Relaxed surfaces of Cu15Si4 (I-43d)

Miller indices refer to the conventional cell with roughly a = 9.7 Å. A slab's termination, or an adsorbate's site, needn't be the most stable one. Unless it was free, the lattice is the bulk crystal's, which may come from another functional.

A (100) slab with Si10 beyond the crystal's formula (Cu60Si26), relaxed in r2SCAN:
86
Lattice="9.6126 0 0 0 9.6126 0 0 0 24.6012" pbc="T T F"
Si 6.477 4.548 6.977
Si 2.245 2.126 7.072
Si 7.668 2.553 7.064
Cu 5.502 1.212 7.312
Cu 4.2 3.839 7.327
Si 3.479 9.611 7.255
Si 3.999 6.275 7.786
Si 7.562 6.636 7.925
Si 1.968 7.686 7.881
Cu 5.598 8.247 7.873
Cu 0.087 2.281 8.326
Cu 9.205 8.376 8.307
Cu 0.362 6.03 8.402
Cu 7.555 0.872 8.662
Cu 2.051 3.898 8.678
Cu 8.162 4.342 8.72
Cu 1.648 0.357 8.784
Cu 3.61 2 9.032
Cu 6.087 2.947 8.955
Si 5.273 0.386 9.58
Si 4.356 4.469 9.62
Cu 5.773 6.453 9.566
Cu 3.645 8.143 9.554
Cu 2.432 6.03 9.884
Cu 7.242 8.4 9.884
Si 9.239 0.393 10.26
Si 0.415 4.412 10.301
Cu 8.407 6.26 10.275
Cu 1.081 8.06 10.267
Cu 1.33 2.083 10.596
Cu 8.346 2.72 10.602
Cu 4.881 2.458 11.045
Cu 6.432 4.484 10.966
Cu 3.285 0.424 11.055
Cu 6.893 0.819 11.246
Cu 2.751 3.999 11.28
Cu 5.164 8.487 11.457
Cu 4.446 5.898 11.56
Cu 0.806 6.16 11.928
Si 6.796 6.819 11.912
Si 2.793 7.64 11.928
Cu 8.793 8.251 11.933
Cu 8.427 4.799 12.34
Cu 1.185 9.606 12.262
Cu 8.807 1.353 12.673
Si 2.816 2.013 12.689
Si 6.819 2.834 12.673
Cu 0.819 3.444 12.668
Cu 5.167 1.092 13.042
Cu 4.448 3.68 13.144
Cu 6.861 8.806 13.321
Cu 2.719 5.625 13.355
Cu 6.327 5.23 13.546
Cu 4.732 7.265 13.556
Cu 3.181 9.29 13.635
Cu 8.283 6.889 14.005
Cu 1.267 7.526 13.999
Cu 1.206 1.453 14.326
Cu 8.531 3.254 14.334
Si 0.373 5.2 14.341
Si 9.197 9.218 14.3
Cu 7.181 1.223 14.717
Cu 2.37 3.594 14.717
Cu 3.84 1.647 15.035
Cu 5.967 3.337 15.047
Si 4.34 5.192 15.021
Si 5.256 9.275 14.982
Cu 6.002 6.806 15.569
Cu 3.526 7.753 15.646
Cu 7.964 5.163 15.817
Cu 2.058 5.678 15.939
Cu 7.562 8.705 15.923
Cu 1.451 9.149 15.881
Cu 9.251 1.223 16.2
Cu 0.408 3.57 16.294
Cu 9.526 7.088 16.275
Si 2.051 1.829 16.676
Si 7.645 2.88 16.72
Cu 4.014 3.441 16.729
Si 5.614 1.469 16.815
Si 6.133 4.805 17.346
Cu 4.111 6.018 17.289
Cu 5.413 8.645 17.274
Si 7.367 6.932 17.529
Si 1.944 7.359 17.538
Si 3.135 9.354 17.624

A (100) slab with Si10 beyond the crystal's formula (Cu60Si26), relaxed in r2SCAN:
86
Lattice="9.6126 0 0 0 9.6126 0 0 0 24.6012" pbc="T T F"
Si 4.098 2.84 6.85
Si 7.558 2.795 7.033
Si 5.776 1.109 7.055
Si 1.934 2.006 7.155
Si 5.946 4.782 7.365
Cu 3.596 0.04 7.577
Cu 3.967 6.216 7.895
Si 7.609 6.711 7.924
Cu 5.893 8.447 7.883
Si 2.001 7.718 7.966
Cu 9.574 2.545 8.325
Cu 0.361 6.01 8.331
Cu 9.192 8.39 8.365
Cu 2.084 3.992 8.555
Cu 7.587 0.921 8.701
Cu 1.474 0.361 8.761
Cu 7.938 4.456 8.811
Cu 5.984 2.795 8.966
Cu 3.488 2.074 9.099
Si 4.36 4.458 9.528
Cu 5.889 6.402 9.527
Cu 3.788 8.073 9.53
Si 5.221 0.423 9.611
Cu 2.395 6.032 9.865
Cu 7.236 8.423 9.983
Si 0.405 4.41 10.248
Si 9.198 0.394 10.344
Cu 8.49 6.337 10.302
Cu 1.1 8.078 10.292
Cu 1.275 2.091 10.56
Cu 8.321 2.738 10.614
Cu 3.183 0.388 10.956
Cu 6.374 4.452 11.001
Cu 4.821 2.417 11.087
Cu 2.748 3.995 11.23
Cu 6.844 0.848 11.288
Cu 4.444 5.938 11.454
Cu 5.152 8.551 11.516
Cu 0.834 6.139 11.92
Si 6.792 6.815 11.932
Si 2.806 7.647 11.902
Cu 8.811 8.242 11.987
Cu 1.192 0.003 12.306
Cu 8.421 4.809 12.295
Cu 0.801 3.436 12.614
Cu 8.778 1.332 12.681
Si 2.821 2.009 12.669
Si 6.806 2.841 12.7
Cu 5.169 1.132 13.147
Cu 4.46 3.745 13.085
Cu 2.768 5.654 13.313
Cu 6.865 8.801 13.371
Cu 4.792 7.223 13.514
Cu 6.429 5.194 13.645
Cu 3.238 9.258 13.601
Cu 8.338 6.897 14.041
Cu 1.292 7.544 13.987
Cu 1.123 1.53 14.299
Cu 8.512 3.272 14.31
Si 0.415 5.2 14.257
Si 9.208 9.216 14.353
Cu 2.377 3.616 14.618
Cu 7.218 1.225 14.736
Si 4.392 5.229 14.99
Cu 3.724 1.596 15.074
Cu 5.824 3.267 15.071
Si 5.253 9.265 15.073
Cu 6.124 6.881 15.502
Cu 3.629 7.601 15.636
Cu 8.139 5.167 15.841
Cu 1.675 9.263 15.79
Cu 2.026 5.727 15.9
Cu 7.528 8.798 16.046
Cu 0.421 3.583 16.237
Cu 9.251 1.204 16.27
Cu 0.039 7.351 16.276
Si 7.611 2.911 16.635
Cu 5.646 1.41 16.707
Si 2.003 1.905 16.678
Cu 3.719 3.641 16.718
Cu 6.016 4.846 17.024
Si 3.667 9.589 17.236
Si 7.678 6.812 17.446
Si 3.837 5.915 17.546
Si 2.055 7.602 17.569
Si 5.515 7.647 17.751

A (100) slab with Cu8Si10 beyond the crystal's formula (Cu68Si26), relaxed in r2SCAN:
94
Lattice="9.6126 0 0 0 9.6126 0 0 0 25.9165" pbc="T T F"
Si 7.877 4.283 7.234
Si 1.773 0.374 7.366
Cu 3.498 2.128 7.425
Cu 6.118 2.644 7.391
Si 6.251 6.172 7.54
Si 4.444 4.481 7.636
Si 5.183 0.392 7.788
Cu 3.387 8.261 7.875
Cu 7.005 8.335 8.141
Cu 2.325 5.968 8.264
Cu 0.926 8.041 8.429
Cu 8.498 6.27 8.505
Si 9.13 0.403 8.563
Si 0.439 4.413 8.585
Cu 1.236 2.109 8.858
Cu 8.337 2.692 8.894
Cu 6.375 4.457 9.32
Cu 3.266 0.536 9.404
Cu 4.893 2.418 9.424
Cu 2.856 3.913 9.372
Cu 6.852 0.79 9.456
Cu 4.478 6.018 9.52
Cu 5.09 8.552 9.751
Si 2.76 7.621 10.126
Cu 8.67 8.289 10.107
Cu 0.731 6.207 10.198
Si 6.76 6.795 10.197
Cu 1.16 9.587 10.495
Cu 8.431 4.725 10.598
Cu 8.78 1.344 10.912
Cu 0.906 3.513 10.894
Si 6.814 2.808 11.025
Si 2.863 2.079 11.066
Cu 4.467 3.845 11.331
Cu 5.173 1.089 11.431
Cu 2.734 5.614 11.552
Cu 4.752 7.145 11.73
Cu 6.795 8.747 11.665
Cu 6.421 5.181 11.925
Cu 3.219 9.25 11.86
Cu 8.332 6.866 12.113
Cu 1.342 7.584 12.14
Cu 1.1 1.536 12.536
Si 0.436 5.23 12.547
Si 9.208 9.195 12.507
Cu 8.59 3.205 12.617
Cu 7.209 1.181 12.958
Cu 2.403 3.621 12.958
Cu 5.829 3.205 13.299
Cu 3.706 1.536 13.381
Si 4.371 5.23 13.37
Si 5.211 9.195 13.41
Cu 6.087 6.866 13.803
Cu 3.464 7.584 13.776
Cu 7.998 5.181 13.992
Cu 1.588 9.25 14.056
Cu 0.054 7.145 14.187
Cu 7.623 8.747 14.252
Cu 2.072 5.614 14.364
Cu 9.245 1.089 14.485
Cu 0.34 3.845 14.585
Si 1.943 2.079 14.851
Si 7.604 2.808 14.891
Cu 5.639 1.344 15.005
Cu 3.9 3.513 15.022
Cu 5.988 4.725 15.319
Cu 3.646 9.587 15.422
Cu 4.076 6.207 15.719
Si 7.659 6.795 15.719
Si 2.046 7.621 15.79
Cu 5.749 8.289 15.81
Cu 9.328 8.552 16.165
Cu 0.328 6.018 16.397
Cu 1.54 0.536 16.512
Cu 7.567 0.79 16.46
Cu 9.526 2.418 16.493
Cu 1.95 3.913 16.544
Cu 8.044 4.457 16.596
Cu 6.082 2.692 17.022
Cu 3.571 2.109 17.058
Si 4.368 4.413 17.332
Si 5.289 0.403 17.353
Cu 5.921 6.27 17.412
Cu 3.88 8.041 17.487
Cu 2.481 5.968 17.652
Cu 7.414 8.335 17.776
Cu 1.419 8.261 18.041
Si 9.236 0.392 18.129
Si 0.362 4.481 18.281
Si 8.168 6.172 18.376
Cu 1.308 2.128 18.492
Cu 8.301 2.644 18.525
Si 3.034 0.374 18.55
Si 6.542 4.283 18.683

A (100) slab with Cu13Si6 beyond the crystal's formula (Cu73Si22), relaxed in r2SCAN:
95
Lattice="9.6126 0 0 0 9.6126 0 0 0 27.0043" pbc="T T F"
Si 4.399 4.361 7.531
Si 8.875 0.519 7.815
Cu 2.45 5.708 7.925
Cu 1.096 8.72 7.986
Si 0.551 4.337 8.21
Cu 1.05 1.793 8.417
Cu 8.366 2.82 8.388
Cu 4.949 2.347 8.576
Cu 3.217 0.439 8.732
Cu 6.383 4.541 8.679
Cu 4.682 6.311 8.702
Cu 2.726 3.462 8.765
Cu 6.837 0.785 8.867
Cu 5.173 8.674 9.2
Cu 0.604 6.571 9.277
Si 2.834 7.701 9.282
Cu 8.536 8.443 9.385
Si 6.836 6.808 9.53
Cu 8.489 4.88 9.852
Cu 1.147 9.6 10.201
Si 6.789 2.843 10.276
Cu 8.711 1.305 10.375
Cu 0.825 3.369 10.368
Si 2.795 1.9 10.481
Cu 4.477 3.757 10.6
Cu 2.706 5.517 10.579
Cu 5.187 1.107 10.713
Cu 4.77 7.075 11.046
Cu 6.825 8.759 11.113
Cu 3.327 9.163 11.232
Cu 6.468 5.173 11.292
Cu 8.404 6.884 11.38
Cu 1.459 7.456 11.464
Si 0.43 5.219 11.817
Cu 8.439 3.281 11.926
Si 9.194 9.164 11.954
Cu 0.997 1.632 12.089
Cu 2.471 3.637 12.229
Cu 7.233 1.189 12.45
Cu 5.849 3.22 12.624
Si 4.339 5.218 12.608
Cu 3.744 1.535 12.689
Si 5.248 9.231 12.787
Cu 6.096 6.821 13.137
Cu 3.523 7.589 13.126
Cu 1.619 9.217 13.314
Cu 8.103 5.213 13.395
Cu 0.043 7.211 13.497
Cu 2.01 5.634 13.581
Cu 7.615 8.696 13.672
Cu 0.382 3.655 13.776
Cu 9.279 0.984 14.026
Si 2.002 1.973 14.284
Si 7.634 2.854 14.334
Cu 3.915 3.5 14.279
Cu 5.596 1.436 14.411
Cu 3.612 0.008 14.711
Cu 6.06 4.696 14.676
Cu 4.01 6.096 14.928
Si 1.96 7.602 15.067
Cu 5.65 8.299 15.07
Si 7.613 6.74 15.164
Cu 0.247 5.746 15.503
Cu 7.538 0.744 15.732
Cu 1.94 3.914 15.734
Cu 9.266 8.383 15.653
Cu 1.516 0.372 15.921
Cu 9.45 2.504 15.943
Cu 3.499 2.058 16.305
Cu 6.191 2.744 16.44
Cu 7.898 4.528 16.402
Si 4.33 4.376 16.523
Cu 5.808 6.284 16.619
Si 5.23 0.402 16.724
Cu 3.738 8.028 16.656
Cu 2.361 6.043 16.831
Cu 7.218 8.311 17.133
Si 9.192 0.375 17.458
Cu 1.205 8.268 17.63
Si 0.474 4.376 17.698
Cu 8.929 6.594 17.696
Cu 1.439 2.044 17.796
Cu 3.155 0.348 18.093
Cu 6.938 0.808 18.321
Cu 8.686 2.532 18.28
Cu 2.842 3.983 18.26
Cu 5.825 4.459 18.304
Cu 4.743 2.214 18.44
Cu 4.195 6.173 18.568
Cu 5.199 8.48 18.666
Si 6.701 6.657 18.797
Cu 1.463 6.107 19.025
Cu 8.089 4.756 19.07
Si 2.893 7.936 19.188
Si 6.757 2.78 19.486

A (100) slab with Cu6Si4 beyond the crystal's formula (Cu66Si20), relaxed in r2SCAN:
86
Lattice="9.6126 0 0 0 9.6126 0 0 0 24.6012" pbc="T T F"
Si 2.222 2.014 7.227
Si 7.39 2.792 7.227
Cu 5.502 1.345 7.302
Cu 4.11 3.462 7.302
Cu 6.093 4.856 7.649
Cu 3.52 9.562 7.649
Cu 3.824 6.13 7.906
Cu 5.788 8.289 7.906
Si 7.641 6.686 8.004
Si 1.972 7.732 8.004
Cu 0 2.403 8.192
Cu 0.41 6.042 8.334
Cu 9.202 8.377 8.334
Cu 7.595 0.816 8.562
Cu 2.018 3.991 8.562
Cu 1.408 0.392 8.728
Cu 8.205 4.414 8.728
Cu 3.494 2.036 9.227
Cu 6.118 2.77 9.227
Si 5.244 0.379 9.482
Si 4.368 4.427 9.482
Cu 5.847 6.432 9.565
Cu 3.766 7.987 9.565
Cu 2.335 6.013 9.948
Cu 7.277 8.405 9.948
Si 9.172 0.379 10.31
Si 0.441 4.427 10.31
Cu 8.496 6.302 10.309
Cu 1.117 8.117 10.309
Cu 1.261 2.074 10.558
Cu 8.352 2.732 10.558
Cu 3.211 0.326 10.98
Cu 6.402 4.48 10.98
Cu 6.848 0.852 11.226
Cu 4.806 2.403 11.195
Cu 2.765 3.954 11.226
Cu 4.396 5.874 11.427
Cu 5.217 8.544 11.427
Si 6.797 6.786 11.935
Si 2.815 7.633 11.935
Cu 0.82 6.185 11.983
Cu 8.792 8.234 11.983
Cu 1.179 0 12.301
Cu 8.433 4.806 12.301
Cu 8.792 1.379 12.618
Cu 0.82 3.427 12.618
Si 2.815 1.979 12.666
Si 6.797 2.827 12.666
Cu 5.217 1.068 13.174
Cu 4.396 3.738 13.174
Cu 2.765 5.658 13.375
Cu 4.806 7.209 13.406
Cu 6.848 8.761 13.375
Cu 6.402 5.133 13.621
Cu 3.211 9.286 13.621
Cu 8.352 6.88 14.043
Cu 1.261 7.539 14.043
Cu 1.117 1.495 14.292
Cu 8.496 3.311 14.292
Si 0.441 5.185 14.291
Si 9.172 9.234 14.291
Cu 7.277 1.207 14.653
Cu 2.335 3.599 14.653
Cu 3.766 1.626 15.036
Cu 5.847 3.181 15.036
Si 4.368 5.186 15.12
Si 5.244 9.233 15.12
Cu 6.118 6.842 15.374
Cu 3.494 7.577 15.374
Cu 8.205 5.199 15.873
Cu 1.408 9.22 15.873
Cu 2.018 5.622 16.04
Cu 7.595 8.797 16.04
Cu 9.202 1.236 16.267
Cu 0.41 3.57 16.267
Cu 0 7.209 16.409
Si 1.972 1.88 16.598
Si 7.641 2.926 16.598
Cu 5.788 1.323 16.696
Cu 3.824 3.483 16.696
Cu 3.52 0.05 16.952
Cu 6.093 4.756 16.952
Cu 4.11 6.151 17.299
Cu 5.502 8.268 17.299
Si 7.39 6.821 17.375
Si 2.222 7.598 17.375

A (100) slab with Cu2Si16 beyond the crystal's formula (Cu62Si32), relaxed in r2SCAN:
94
Lattice="9.6126 0 0 0 9.6126 0 0 0 25.9165" pbc="T T F"
Si 1.512 0.363 7.254
Si 8.101 4.443 7.254
Si 3.254 2.04 7.408
Si 6.359 2.766 7.408
Si 5.119 0.428 7.599
Si 4.493 4.378 7.599
Si 6.361 6.23 7.615
Si 3.251 8.189 7.615
Cu 2.471 6.009 8.175
Cu 7.142 8.41 8.175
Si 9.079 0.394 8.595
Si 0.533 4.412 8.595
Cu 8.631 6.371 8.588
Cu 0.982 8.048 8.588
Cu 1.218 2.047 8.971
Cu 8.395 2.759 8.971
Cu 3.155 0.36 9.296
Cu 6.782 0.886 9.339
Cu 4.806 2.403 9.326
Cu 2.831 3.92 9.339
Cu 6.458 4.446 9.296
Cu 4.524 5.89 9.627
Cu 5.089 8.529 9.627
Cu 0.874 6.144 10.192
Si 6.779 6.808 10.165
Si 2.834 7.611 10.165
Cu 8.739 8.274 10.192
Cu 1.143 0.003 10.627
Cu 8.47 4.803 10.627
Cu 8.709 1.3 10.919
Cu 0.903 3.506 10.919
Si 2.83 1.994 11.018
Si 6.783 2.812 11.018
Cu 5.177 1.088 11.368
Cu 4.435 3.718 11.368
Cu 2.803 5.622 11.599
Cu 6.81 8.796 11.599
Cu 4.806 7.209 11.721
Cu 6.372 5.167 11.866
Cu 3.24 9.252 11.866
Cu 8.278 6.856 12.154
Cu 1.335 7.563 12.154
Si 0.43 5.224 12.549
Si 9.183 9.195 12.549
Cu 1.057 1.581 12.589
Cu 8.555 3.226 12.589
Cu 7.209 1.201 12.958
Cu 2.403 3.605 12.958
Cu 3.749 1.581 13.328
Cu 5.864 3.226 13.328
Si 4.376 5.224 13.367
Si 5.236 9.195 13.367
Cu 6.141 6.856 13.762
Cu 3.472 7.563 13.762
Cu 8.047 5.167 14.05
Cu 1.566 9.252 14.05
Cu 0 7.209 14.195
Cu 2.003 5.622 14.317
Cu 7.609 8.796 14.317
Cu 9.242 1.088 14.548
Cu 0.371 3.718 14.548
Si 1.977 1.994 14.898
Si 7.636 2.812 14.898
Cu 5.71 1.3 14.997
Cu 3.903 3.506 14.997
Cu 3.664 0.003 15.289
Cu 5.949 4.803 15.289
Cu 3.933 6.144 15.725
Cu 5.68 8.274 15.725
Si 7.64 6.808 15.751
Si 1.973 7.611 15.751
Cu 0.283 5.89 16.29
Cu 9.33 8.529 16.29
Cu 1.652 0.36 16.621
Cu 7.637 0.886 16.578
Cu 0 2.403 16.591
Cu 1.975 3.92 16.578
Cu 7.961 4.446 16.621
Cu 3.589 2.047 16.945
Cu 6.024 2.759 16.945
Si 5.34 0.394 17.321
Si 4.273 4.412 17.321
Cu 5.788 6.371 17.329
Cu 3.825 8.048 17.329
Cu 2.336 6.009 17.741
Cu 7.277 8.41 17.741
Si 9.3 0.428 18.318
Si 0.313 4.378 18.318
Si 8.058 6.23 18.301
Si 1.555 8.189 18.301
Si 1.553 2.04 18.509
Si 8.06 2.766 18.509
Si 3.294 0.363 18.662
Si 6.318 4.443 18.662

A (100) slab with Cu4Si4 beyond the crystal's formula (Cu124Si36), relaxed in r2SCAN:
160
Lattice="9.6126 0 0 0 19.2251 0 0 0 24.6012" pbc="T T F"
Si 2.757 11.753 7.272
Cu 1.363 13.717 7.305
Cu 3.443 15.121 7.305
Si 2.049 17.084 7.272
Cu 4.834 13.109 7.65
Cu 9.585 15.728 7.65
Cu 8.297 13.432 7.902
Cu 6.122 15.405 7.902
Si 6.631 1.901 7.973
Cu 8.379 3.458 8.011
Cu 6.039 6.155 8.011
Si 7.788 7.712 7.973
Si 6.71 11.541 8.026
Si 7.709 17.297 8.026
Cu 8.466 9.987 8.309
Cu 5.953 18.851 8.309
Cu 8.364 0.456 8.415
Cu 6.054 9.157 8.415
Cu 2.303 9.676 8.481
Cu 2.503 19.162 8.481
Cu 0.779 11.682 8.576
Cu 4.028 17.156 8.576
Cu 0.855 2.015 8.738
Cu 3.951 7.598 8.738
Cu 4.428 10.991 8.736
Cu 0.378 17.846 8.736
Cu 4.432 1.671 8.793
Cu 0.375 7.941 8.793
Cu 2.737 3.524 9.088
Cu 2.07 6.089 9.088
Cu 6.214 3.862 9.174
Cu 8.205 5.751 9.174
Cu 2.781 13.09 9.233
Cu 2.026 15.747 9.233
Si 0.472 4.329 9.424
Si 4.335 5.284 9.424
Cu 6.429 13.375 9.544
Si 0.379 13.994 9.482
Si 4.427 14.844 9.482
Cu 7.99 15.463 9.544
Cu 8.393 11.938 9.938
Cu 6.025 16.899 9.938
Cu 8.324 2.334 10.11
Cu 6.095 7.279 10.11
Cu 6.294 1.056 10.329
Cu 8.124 8.556 10.329
Si 0.435 10.025 10.268
Cu 6.315 10.727 10.329
Cu 8.104 18.111 10.329
Si 4.371 18.813 10.268
Si 0.37 0.426 10.368
Si 4.436 9.186 10.368
Cu 2.719 1.371 10.522
Cu 2.087 8.242 10.522
Cu 2.762 10.902 10.657
Cu 2.045 17.936 10.657
Cu 4.489 3.219 10.891
Cu 0.317 6.394 10.891
Cu 4.488 12.837 10.993
Cu 0.318 16.001 10.993
Cu 2.403 4.806 11.16
Cu 0.834 12.384 11.226
Cu 2.403 14.419 11.189
Cu 3.972 16.454 11.226
Cu 0.823 2.822 11.298
Cu 3.983 6.791 11.298
Cu 8.488 4.477 11.359
Cu 5.931 5.136 11.359
Cu 8.533 14.014 11.418
Cu 5.886 14.824 11.418
Si 6.749 2.821 11.932
Si 7.67 6.791 11.932
Si 6.799 12.435 11.931
Si 7.62 16.402 11.931
Cu 8.185 0.784 12.044
Cu 6.234 8.829 12.044
Cu 8.307 10.453 11.972
Cu 6.112 18.385 11.972
Cu 4.806 1.219 12.301
Cu 0 8.394 12.301
Cu 4.806 10.802 12.301
Cu 0 18.036 12.301
Cu 1.428 0.784 12.557
Cu 3.378 8.829 12.557
Cu 1.305 10.453 12.63
Cu 3.501 18.385 12.63
Si 2.864 2.821 12.669
Si 1.943 6.791 12.669
Si 2.814 12.435 12.671
Si 1.993 16.402 12.671
Cu 1.125 4.477 13.242
Cu 3.681 5.136 13.242
Cu 1.08 14.014 13.183
Cu 3.727 14.824 13.183
Cu 8.789 2.822 13.303
Cu 5.629 6.791 13.303
Cu 7.209 4.806 13.441
Cu 8.778 12.384 13.376
Cu 7.209 14.419 13.412
Cu 5.641 16.454 13.376
Cu 5.125 12.837 13.609
Cu 9.294 16.001 13.609
Cu 5.123 3.219 13.71
Cu 9.296 6.394 13.71
Cu 6.851 10.902 13.945
Cu 7.568 17.936 13.945
Cu 6.893 1.371 14.08
Cu 7.526 8.242 14.08
Si 9.242 0.426 14.234
Si 5.176 9.186 14.234
Cu 3.318 1.056 14.272
Cu 1.488 8.556 14.272
Si 9.177 10.025 14.333
Cu 3.298 10.727 14.272
Cu 1.508 18.111 14.272
Si 5.242 18.813 14.333
Cu 1.289 2.334 14.491
Cu 3.517 7.279 14.491
Cu 1.219 11.938 14.663
Cu 3.587 16.899 14.663
Cu 3.183 13.375 15.058
Si 9.234 13.994 15.119
Si 5.185 14.844 15.119
Cu 1.623 15.463 15.058
Si 9.141 4.329 15.177
Si 5.278 5.284 15.177
Cu 3.399 3.862 15.427
Cu 1.408 5.751 15.427
Cu 6.832 13.09 15.368
Cu 7.587 15.747 15.368
Cu 6.876 3.524 15.513
Cu 7.543 6.089 15.513
Cu 5.181 1.671 15.809
Cu 9.238 7.941 15.809
Cu 8.757 2.015 15.863
Cu 5.662 7.598 15.863
Cu 5.184 10.991 15.865
Cu 9.234 17.846 15.865
Cu 8.834 11.682 16.026
Cu 5.585 17.156 16.026
Cu 7.31 9.676 16.12
Cu 7.109 19.162 16.12
Cu 1.248 0.456 16.186
Cu 3.558 9.157 16.186
Cu 1.147 9.987 16.293
Cu 3.659 18.851 16.293
Si 2.982 1.901 16.628
Cu 1.233 3.458 16.59
Cu 3.573 6.155 16.59
Si 1.824 7.712 16.628
Si 2.903 11.541 16.575
Si 1.904 17.297 16.575
Cu 1.316 13.432 16.699
Cu 3.491 15.405 16.699
Cu 4.778 13.109 16.951
Cu 0.028 15.728 16.951
Si 6.855 11.753 17.329
Cu 8.249 13.717 17.297
Cu 6.17 15.121 17.297
Si 7.564 17.084 17.329

A (100) slab with Cu9Si4 beyond the crystal's formula (Cu69Si20), relaxed in r2SCAN:
89
Lattice="9.6126 0 0 0 9.6126 0 0 0 25.3071" pbc="T T F"
Si 9.104 0.528 7.29
Si 0.509 4.279 7.29
Cu 1.241 2.017 7.631
Cu 8.372 2.789 7.631
Cu 4.806 2.403 7.923
Cu 3.319 0.35 8.003
Cu 6.294 4.457 8.003
Cu 6.886 0.69 8.06
Cu 2.727 4.117 8.06
Cu 4.43 5.97 8.247
Cu 5.183 8.449 8.247
Cu 1.042 6.238 8.445
Cu 8.571 8.181 8.445
Si 6.718 6.721 8.659
Si 2.894 7.698 8.659
Cu 8.516 5.037 8.883
Cu 1.097 9.382 8.883
Si 2.877 2.103 9.419
Si 6.736 2.704 9.419
Cu 8.828 1.362 9.603
Cu 0.784 3.445 9.603
Cu 5.127 0.903 9.804
Cu 4.486 3.903 9.804
Cu 2.762 5.675 10.152
Cu 6.851 8.744 10.152
Cu 4.806 7.209 10.38
Cu 6.488 5.21 10.528
Cu 3.125 9.208 10.528
Cu 8.308 6.881 10.594
Cu 1.305 7.538 10.594
Cu 1.271 1.435 11.041
Cu 8.342 3.371 11.041
Si 0.377 5.274 10.994
Si 9.235 9.145 10.994
Cu 7.127 1.212 11.434
Cu 2.485 3.595 11.434
Cu 3.797 1.569 11.791
Cu 5.816 3.238 11.791
Si 4.379 5.214 11.914
Si 5.234 9.205 11.914
Cu 6.085 6.834 12.446
Cu 3.528 7.585 12.446
Cu 8.069 5.217 12.619
Cu 1.543 9.201 12.619
Cu 1.992 5.666 12.688
Cu 0 7.209 12.654
Cu 7.621 8.753 12.688
Cu 9.237 1.125 12.861
Cu 0.376 3.681 12.861
Si 1.996 1.976 13.393
Si 7.617 2.831 13.393
Cu 5.641 1.394 13.516
Cu 3.972 3.413 13.516
Cu 3.615 0.082 13.873
Cu 5.998 4.724 13.873
Cu 3.838 5.939 14.266
Si 7.677 6.832 14.313
Si 1.935 7.587 14.313
Cu 5.774 8.48 14.266
Cu 0.329 5.905 14.713
Cu 9.284 8.514 14.713
Cu 7.614 0.722 14.779
Cu 1.999 4.085 14.779
Cu 0 2.403 14.927
Cu 1.535 0.359 15.155
Cu 8.078 4.448 15.155
Cu 3.306 2.083 15.503
Cu 6.307 2.723 15.503
Cu 5.848 6.425 15.704
Cu 3.765 7.994 15.704
Si 5.107 0.474 15.888
Si 4.506 4.333 15.888
Cu 2.173 6.113 16.424
Cu 7.44 8.306 16.424
Si 9.124 0.491 16.648
Si 0.489 4.315 16.648
Cu 8.641 6.168 16.862
Cu 0.971 8.251 16.862
Cu 1.239 2.027 17.06
Cu 8.373 2.78 17.06
Cu 3.093 0.324 17.247
Cu 6.52 4.482 17.247
Cu 6.86 0.915 17.304
Cu 2.753 3.891 17.304
Cu 4.806 2.403 17.384
Cu 4.421 5.969 17.676
Cu 5.192 8.45 17.676
Si 6.682 6.701 18.017
Si 2.931 7.718 18.017
